Relaxed structures from a DFT study of the aqueous cleavage of the In-N bond of In(OH)F(H2O)-NHIn(OH)2(H2O) (a cluster model of InN) by HF with H3O⁺; 3 further explicit waters, its parts already together

They can include metastable forms and fragments. Learned potentials proposed many of the starting structures.

The reactants' complex (2 F, 18 H, 2 In, 1 N and 9 O atoms, charge +1, singlet), relaxed in B3LYP-D4 in a continuum of water:
32
pbc="F F F"
O -0.426 3.699 -0.973
In -0.338 1.723 -0.466
O 1.524 0.87 0.233
O 0.447 1.175 -2.536
N -1.773 0.106 -0.442
In -0.953 -1.844 -0.002
O -1.002 -2.306 -2.254
O -1.023 -1.673 2.222
F -1.982 -3.584 0.217
F -0.476 0.521 3.278
O 1.13 -1.688 -0.049
O 2.023 1.107 2.822
O -1.001 2.309 1.6
O 1.452 -1.286 -2.633
H -0.073 3.816 -1.868
H 1.459 -0.141 0.161
H 0.853 0.265 -2.62
H -0.232 1.234 -3.227
H -2.244 0.062 -1.351
H -0.124 -2.049 -2.636
H -1.859 -1.972 2.613
H -0.807 -0.768 2.645
H -1.119 -3.25 -2.452
H 1.578 -2.282 0.572
H 1.738 1.051 1.198
H -2.5 0.332 0.243
H 2.201 2 3.154
H 1.097 0.892 3.114
H -0.811 1.603 2.308
H -0.594 3.132 1.912
H 1.58 -1.52 -1.672
H 2.256 -1.537 -3.111

The products' complex (2 F, 18 H, 2 In, 1 N and 9 O atoms, charge +1, singlet), relaxed in B3LYP-D4 in a continuum of water:
32
pbc="F F F"
O -0.825 -1.74 0.759
In 1.195 -2.155 1.098
O 2.216 -0.686 -0.199
O 2.135 -3.325 2.492
N 1.406 -3.723 -0.51
In -0.894 1.883 0.003
O -0.1 3.023 -1.789
O -1.762 0.546 1.609
F -2.818 2.093 -0.803
F -1.112 3.581 1.155
O -0.826 -0.021 -1.223
O -2.36 3.098 -3.202
O 1.281 -0.347 2.508
O 1.086 1.446 0.621
H -1.376 -2.535 0.704
H 2.103 -0.854 -1.149
H 2.24 -2.825 3.316
H 0.629 2.562 -2.237
H 0.995 -3.422 -1.398
H -0.824 3.137 -2.468
H -1.451 0.779 2.499
H -1.449 -0.397 1.432
H 2.387 -3.956 -0.69
H -0.865 -0.799 -0.583
H -1.603 -0.1 -1.799
H 0.936 -4.592 -0.236
H -2.735 2.755 -2.352
H -2.758 3.972 -3.33
H 1.151 0.474 1.936
H 0.553 -0.356 3.15
H 1.631 2.245 0.687
H 1.812 0.24 -0.005

An intermediate (2 F, 18 H, 2 In, 1 N and 9 O atoms, charge +1, singlet), relaxed in B3LYP-D4 in a continuum of water:
32
pbc="F F F"
O 2.103 0.856 -1.274
In 0.569 2.201 -0.775
O 0.729 4.226 -0.985
O 1.325 2.397 1.396
N -0.971 0.883 -0.051
In -0.297 -0.868 1.081
O -0.619 -2.104 -0.785
O -2.437 -1.132 1.796
F 0.092 -2.593 2.18
F 0.239 0.41 2.683
O 1.879 -0.938 0.533
O -2.223 -3.454 3.092
O -0.344 1.873 -2.911
O 0.563 -0.749 -2.767
H 2.948 1.275 -1.493
H 2.094 -0.222 -0.163
H 1.102 3.247 1.807
H 0.935 1.687 1.984
H -1.552 0.579 -0.838
H -0.171 -1.673 -1.573
H -2.546 -1.985 2.304
H -3.088 -1.154 1.075
H -0.246 -2.998 -0.719
H 2.456 -0.765 1.293
H 0.404 4.486 -1.861
H -1.595 1.409 0.567
H -2.291 -3.395 4.057
H -1.269 -3.293 2.882
H 0.094 2.394 -3.604
H -0.153 0.928 -3.125
H 0.96 -1.256 -3.492
H 1.31 -0.271 -2.313
